Relaxed crystal structures

RbLiIBr (Cmcm), relaxed in r2SCAN:
{"group": "Cmcm", "cell": {"a": 4.705, "b": 15.555, "c": 7.696}, "sites": [["Rb", "4c", 0, 0.3836, 0.25], ["Li", "4c", 0, 0.103, 0.25], ["Br", "4a", 0, 0, 0], ["I", "4c", 0, 0.6976, 0.25]]}

Rb2LiTeI (P4/nmm), relaxed in r2SCAN:
{"group": "P4/nmm", "origin": 2, "cell": {"a": 5.085, "c": 15.407}, "sites": [["Li", "2a", 0.75, 0.25, 0], ["Te", "2c", 0.25, 0.25, 0.0958], ["Rb", "2c", 0.25, 0.25, 0.8392], ["Rb", "2c", 0.25, 0.25, 0.3652], ["I", "2c", 0.25, 0.25, 0.6072]]}

Rb2LiTeBr (P4/nmm), relaxed in r2SCAN:
{"group": "P4/nmm", "origin": 2, "cell": {"a": 4.939, "c": 15.057}, "sites": [["Li", "2a", 0.75, 0.25, 0], ["Te", "2c", 0.25, 0.25, 0.1008], ["Rb", "2c", 0.25, 0.25, 0.8285], ["Rb", "2c", 0.25, 0.25, 0.3773], ["Br", "2c", 0.25, 0.25, 0.6057]]}

Rb2LiSeI (P4/nmm), relaxed in r2SCAN:
{"group": "P4/nmm", "origin": 2, "cell": {"a": 4.896, "c": 14.917}, "sites": [["Li", "2a", 0.75, 0.25, 0], ["Se", "2c", 0.25, 0.25, 0.087], ["Rb", "2c", 0.25, 0.25, 0.8453], ["Rb", "2c", 0.25, 0.25, 0.3522], ["I", "2c", 0.25, 0.25, 0.6055]]}

Rb2Li2HfSe4 (C222), relaxed in r2SCAN:
{"group": "C222", "cell": {"a": 6.265, "b": 13.824, "c": 6.243}, "sites": [["Hf", "2a", 0, 0, 0], ["Li", "2b", 0, 0.5, 0], ["Li", "2d", 0, 0, 0.5], ["Rb", "4k", 0.25, 0.25, 0.7375], ["Se", "8l", 0.2334, 0.1015, 0.2335]]}

Rb2Li2HfSe4 (C2/m), relaxed in r2SCAN:
{"group": "C2/m", "cell": {"a": 15.144, "b": 4.073, "c": 7.926, "beta": 109.47}, "sites": [["Hf", "2a", 0, 0, 0], ["Se", "4i", 0.4855, 0, 0.2212], ["Se", "4i", 0.1868, 0, 0.1636], ["Li", "4i", 0.3197, 0, 0.0167], ["Rb", "4i", 0.1375, 0, 0.5619]]}

Rb2Li2HfSe4 (P42/mcm), relaxed in r2SCAN:
{"group": "P4_2/mcm", "cell": {"a": 6.248, "c": 13.814}, "sites": [["Hf", "2b", 0, 0, 0.25], ["Li", "4e", 0, 0.5, 0.25], ["Rb", "4j", 0.2624, 0.2624, 0.5], ["Se", "8o", 0.2337, 0.2337, 0.1486]]}
